Relaxed structures: Fm-3m SrF2(111) on P-3m1 Ge2Sb2Te5(0001)

7 cells of SrF2(111) on 7 of Ge2Sb2Te5(0001), with [3-2-1] along [5-4-10]; the film is strained by +3.9% and +3.9% in the plane and −3.3% along its normal. The learned potential PET-MAD placed the film on the substrate, for up to three pairs of terminations. DFT then relaxed up to 6 Å on each side of the interface, with the rest of the substrate held and the rest of the film rigid, and the same atoms of each slab alone.

The interface (84 F, 28 Ge, 28 Sb, 42 Sr and 70 Te atoms), relaxed in r2SCAN+rVV10:
252
Lattice="-2.1216 11.0243 0 -8.4865 -7.3495 0 0 0 67.2" pbc="T T F"
Te -8.483 -2.448 7.604
Te -4.24 -2.448 7.604
Te -6.362 1.227 7.604
Te -2.118 1.227 7.604
Te -8.483 4.902 7.604
Te -4.24 4.902 7.604
Te -2.118 8.577 7.604
Sb -8.481 -7.346 9.31
Sb -6.359 -3.671 9.31
Sb -8.481 0.004 9.31
Sb -4.238 0.004 9.31
Sb -6.359 3.679 9.31
Sb -2.116 3.679 9.31
Sb -4.238 7.353 9.31
Te -8.485 -4.897 11.326
Te -6.363 -1.223 11.326
Te -2.12 -1.223 11.326
Te -8.485 2.452 11.326
Te -4.241 2.452 11.326
Te -6.363 6.127 11.326
Te -2.12 6.127 11.326
Ge -8.486 -2.45 12.986
Ge -4.243 -2.45 12.986
Ge -6.365 1.225 12.986
Ge -2.122 1.225 12.986
Ge -8.486 4.9 12.986
Ge -4.243 4.9 12.986
Ge -2.122 8.575 12.986
Te -6.365 -3.675 14.704
Te -8.486 0 14.704
Te -4.243 0 14.704
Te 0 0 14.704
Te -6.365 3.675 14.704
Te -2.122 3.675 14.704
Te -4.243 7.349 14.704
Ge -8.486 -4.9 16.423
Ge -6.365 -1.225 16.423
Ge -2.122 -1.225 16.423
Ge -8.486 2.45 16.423
Ge -4.243 2.45 16.423
Ge -6.365 6.125 16.423
Ge -2.122 6.125 16.423
Te -8.486 -2.45 18.082
Te -4.243 -2.45 18.082
Te -6.365 1.225 18.082
Te -2.122 1.225 18.082
Te -8.486 4.9 18.082
Te -4.243 4.9 18.082
Te -2.122 8.575 18.082
Sb -6.365 -3.675 20.112
Sb -8.486 0 20.112
Sb -4.243 0 20.112
Sb 0 0 20.112
Sb -6.365 3.675 20.112
Sb -2.122 3.675 20.112
Sb -4.243 7.349 20.112
Te -8.486 -4.9 21.814
Te -6.365 -1.225 21.814
Te -2.122 -1.225 21.814
Te -8.486 2.45 21.814
Te -4.243 2.45 21.814
Te -6.365 6.125 21.814
Te -2.122 6.125 21.814
Te -8.486 -2.45 24.925
Te -4.243 -2.45 24.925
Te -6.365 1.225 24.925
Te -2.122 1.225 24.925
Te -8.486 4.9 24.925
Te -4.243 4.9 24.925
Te -2.122 8.575 24.925
Sb -6.365 -3.675 26.627
Sb -8.486 0 26.627
Sb -4.243 0 26.627
Sb 0 0 26.627
Sb -6.365 3.675 26.627
Sb -2.122 3.675 26.627
Sb -4.243 7.349 26.627
Te -8.486 -4.9 28.657
Te -6.365 -1.225 28.657
Te -2.122 -1.225 28.657
Te -8.486 2.45 28.657
Te -4.243 2.45 28.657
Te -6.365 6.125 28.657
Te -2.122 6.125 28.657
Ge -8.486 -2.45 30.316
Ge -4.243 -2.45 30.316
Ge -6.365 1.225 30.316
Ge -2.122 1.225 30.316
Ge -8.486 4.9 30.316
Ge -4.243 4.9 30.316
Ge -2.122 8.575 30.316
Te -6.365 -3.675 32.035
Te -8.486 0 32.035
Te -4.243 0 32.035
Te 0 0 32.035
Te -6.365 3.675 32.035
Te -2.122 3.675 32.035
Te -4.243 7.349 32.035
Ge -8.486 -4.9 33.753
Ge -6.365 -1.225 33.753
Ge -2.122 -1.225 33.753
Ge -8.486 2.45 33.753
Ge -4.243 2.45 33.753
Ge -6.365 6.125 33.753
Ge -2.122 6.125 33.753
Te -8.502 -2.455 35.422
Te -4.253 -2.438 35.437
Te -6.356 1.224 35.441
Te -2.133 1.209 35.431
Te -8.489 4.902 35.394
Te -4.248 4.908 35.425
Te -2.115 8.566 35.422
Sb -8.48 -0.019 37.426
Sb -2.136 3.68 37.425
Sb -4.237 7.359 37.423
Sb -6.337 -3.666 37.46
Sb -4.246 0.005 37.454
Sb -0.02 0.013 37.46
Sb -6.372 3.646 37.457
Te -8.499 -4.899 39.133
Te -8.49 2.438 39.138
Te -6.362 6.143 39.139
Te -2.127 6.116 39.119
Te -6.367 -1.254 39.168
Te -2.091 -1.208 39.163
Te -4.278 2.474 39.166
F -7.273 -3.683 42.062
F -3.367 -2.136 42.062
F -6.678 0.512 42.05
F -2.722 2.066 42.062
F -10.037 3.127 42.068
F -6.062 4.669 42.074
F -2.134 6.282 42.175
Sr -8.799 -5.628 42.767
Sr -4.867 -4.051 42.767
Sr -8.181 -1.422 42.778
Sr -4.257 0.148 42.761
Sr -7.588 2.773 42.767
Sr -3.651 4.336 42.781
Sr -3.052 8.56 42.781
F -5.771 -1.765 43.538
F -1.843 -0.206 43.537
F -9.095 0.865 43.536
F -5.154 2.413 43.538
F -1.214 3.987 43.534
F -8.498 5.048 43.529
F -4.577 6.622 43.535
F -8.801 -5.63 45.206
F -4.866 -4.05 45.204
F -8.194 -1.425 45.206
F -4.256 0.148 45.2
F -7.586 2.776 45.205
F -3.649 4.346 45.206
F -3.045 8.55 45.207
Sr -5.769 -1.776 45.973
Sr -1.833 -0.199 45.973
Sr -9.105 0.85 45.971
Sr -5.166 2.421 45.973
Sr -1.223 3.998 45.971
Sr -8.499 5.048 45.97
Sr -4.561 6.623 45.971
F -7.287 -3.701 46.732
F -3.347 -2.126 46.732
F -6.681 0.498 46.732
F -2.74 2.073 46.732
F -10.014 3.123 46.732
F -6.074 4.698 46.732
F -2.134 6.273 46.732
F -5.77 -1.775 48.432
F -1.83 -0.2 48.432
F -9.104 0.85 48.432
F -5.164 2.425 48.432
F -1.224 4 48.432
F -8.498 5.05 48.432
F -4.558 6.625 48.432
Sr -7.285 -3.7 49.193
Sr -3.345 -2.125 49.193
Sr -6.679 0.5 49.193
Sr -2.739 2.075 49.193
Sr -10.013 3.125 49.193
Sr -6.073 4.7 49.193
Sr -2.133 6.275 49.193
F -8.802 -5.626 49.956
F -4.862 -4.051 49.956
F -8.196 -1.426 49.956
F -4.256 0.148 49.956
F -7.59 2.773 49.956
F -3.65 4.348 49.956
F -3.043 8.548 49.956
F -7.286 -3.7 51.656
F -3.345 -2.125 51.656
F -6.679 0.5 51.656
F -2.739 2.075 51.656
F -10.013 3.125 51.656
F -6.073 4.7 51.656
F -2.133 6.275 51.656
Sr -8.801 -5.625 52.418
Sr -4.861 -4.05 52.418
Sr -8.195 -1.425 52.418
Sr -4.255 0.15 52.418
Sr -7.589 2.775 52.418
Sr -3.648 4.35 52.418
Sr -3.042 8.55 52.418
F -5.771 -1.776 53.18
F -1.831 -0.201 53.18
F -9.105 0.848 53.18
F -5.165 2.423 53.18
F -1.225 3.998 53.18
F -8.499 5.048 53.18
F -4.559 6.623 53.18
F -8.801 -5.625 54.88
F -4.861 -4.05 54.88
F -8.195 -1.425 54.88
F -4.255 0.15 54.88
F -7.589 2.775 54.88
F -3.648 4.35 54.88
F -3.042 8.55 54.88
Sr -5.777 -1.775 55.645
Sr -1.837 -0.2 55.645
Sr -9.111 0.85 55.645
Sr -5.171 2.425 55.645
Sr -1.231 3.999 55.645
Sr -8.505 5.049 55.645
Sr -4.565 6.624 55.645
F -7.287 -3.701 56.415
F -3.347 -2.126 56.415
F -6.681 0.499 56.415
F -2.741 2.074 56.415
F -10.015 3.124 56.415
F -6.075 4.699 56.415
F -2.135 6.274 56.415
F -5.769 -1.777 58.086
F -1.829 -0.202 58.086
F -9.103 0.848 58.086
F -5.163 2.423 58.086
F -1.223 3.998 58.086
F -8.497 5.048 58.086
F -4.557 6.623 58.086
Sr -7.288 -3.704 58.851
Sr -3.348 -2.13 58.851
Sr -6.682 0.495 58.851
Sr -2.742 2.07 58.851
Sr -10.016 3.12 58.851
Sr -6.076 4.695 58.851
Sr -2.136 6.27 58.851
F -8.802 -5.627 59.58
F -4.862 -4.052 59.58
F -8.196 -1.427 59.58
F -4.255 0.148 59.58
F -7.589 2.772 59.58
F -3.649 4.347 59.58
F -3.043 8.547 59.58

The strained slab of Fm-3m SrF2(111) alone (84 F and 42 Sr atoms), relaxed in r2SCAN+rVV10:
126
Lattice="-2.1216 11.0243 0 -8.4865 -7.3495 0 0 0 30.72" pbc="T T F"
F -7.282 -3.699 6.587
F -3.344 -2.125 6.587
F -6.675 0.502 6.585
F -2.737 2.076 6.586
F -10.012 3.126 6.59
F -6.072 4.699 6.589
F -2.132 6.276 6.591
Sr -8.801 -5.624 7.316
Sr -4.858 -4.048 7.316
Sr -8.193 -1.425 7.316
Sr -4.255 0.152 7.315
Sr -7.588 2.776 7.316
Sr -3.648 4.35 7.316
Sr -3.042 8.551 7.316
F -5.771 -1.774 8.082
F -1.831 -0.2 8.082
F -9.103 0.849 8.082
F -5.164 2.423 8.082
F -1.224 3.999 8.082
F -8.498 5.049 8.083
F -4.559 6.624 8.083
F -4.861 -4.049 9.75
F -8.801 -5.627 9.751
F -8.195 -1.424 9.752
F -4.255 0.149 9.751
F -7.588 2.776 9.751
F -3.648 4.349 9.751
F -3.042 8.55 9.751
Sr -5.773 -1.774 10.523
Sr -1.833 -0.199 10.523
Sr -9.108 0.849 10.523
Sr -5.167 2.425 10.523
Sr -1.226 4 10.523
Sr -8.502 5.05 10.522
Sr -4.561 6.625 10.522
F -7.288 -3.7 11.287
F -3.348 -2.125 11.287
F -6.681 0.5 11.287
F -2.741 2.075 11.287
F -10.015 3.124 11.287
F -6.075 4.699 11.287
F -2.135 6.274 11.287
F -5.771 -1.774 12.986
F -1.831 -0.199 12.986
F -9.105 0.851 12.986
F -5.165 2.426 12.986
F -1.225 4.001 12.986
F -8.499 5.051 12.986
F -4.559 6.626 12.986
Sr -7.286 -3.699 13.748
Sr -3.346 -2.124 13.748
Sr -6.68 0.501 13.748
Sr -2.74 2.076 13.748
Sr -10.014 3.126 13.748
Sr -6.074 4.701 13.748
Sr -2.134 6.276 13.748
F -8.803 -5.625 14.511
F -4.863 -4.05 14.511
F -8.197 -1.425 14.511
F -4.257 0.15 14.511
F -7.591 2.774 14.511
F -3.651 4.349 14.511
F -3.044 8.549 14.511
F -7.287 -3.699 16.211
F -3.346 -2.124 16.211
F -6.68 0.501 16.211
F -2.74 2.076 16.211
F -10.014 3.126 16.211
F -6.074 4.701 16.211
F -2.134 6.276 16.211
Sr -8.802 -5.623 16.973
Sr -4.862 -4.049 16.973
Sr -8.196 -1.424 16.973
Sr -4.255 0.151 16.973
Sr -7.59 2.776 16.973
Sr -3.649 4.351 16.973
Sr -3.043 8.551 16.973
F -5.772 -1.775 17.735
F -1.832 -0.2 17.735
F -9.106 0.849 17.735
F -5.166 2.424 17.735
F -1.226 3.999 17.735
F -8.5 5.049 17.735
F -4.56 6.624 17.735
F -8.802 -5.623 19.435
F -4.862 -4.049 19.435
F -8.196 -1.424 19.435
F -4.256 0.151 19.435
F -7.59 2.776 19.435
F -3.649 4.351 19.435
F -3.043 8.551 19.435
Sr -5.778 -1.774 20.199
Sr -1.838 -0.199 20.199
Sr -9.112 0.851 20.199
Sr -5.172 2.426 20.199
Sr -1.232 4.001 20.199
Sr -8.506 5.051 20.199
Sr -4.566 6.625 20.199
F -7.288 -3.7 20.97
F -3.348 -2.125 20.97
F -6.682 0.5 20.97
F -2.742 2.075 20.97
F -10.016 3.125 20.97
F -6.076 4.7 20.97
F -2.136 6.275 20.97
F -5.77 -1.776 22.641
F -1.83 -0.201 22.641
F -9.104 0.849 22.641
F -5.164 2.424 22.641
F -1.224 3.999 22.641
F -8.498 5.049 22.641
F -4.558 6.624 22.641
Sr -7.289 -3.703 23.406
Sr -3.349 -2.128 23.406
Sr -6.683 0.496 23.406
Sr -2.743 2.071 23.406
Sr -10.017 3.121 23.406
Sr -6.077 4.696 23.406
Sr -2.137 6.271 23.406
F -8.803 -5.626 24.135
F -4.862 -4.051 24.135
F -8.197 -1.426 24.135
F -4.256 0.149 24.135
F -7.59 2.774 24.135
F -3.65 4.348 24.135
F -3.044 8.548 24.135
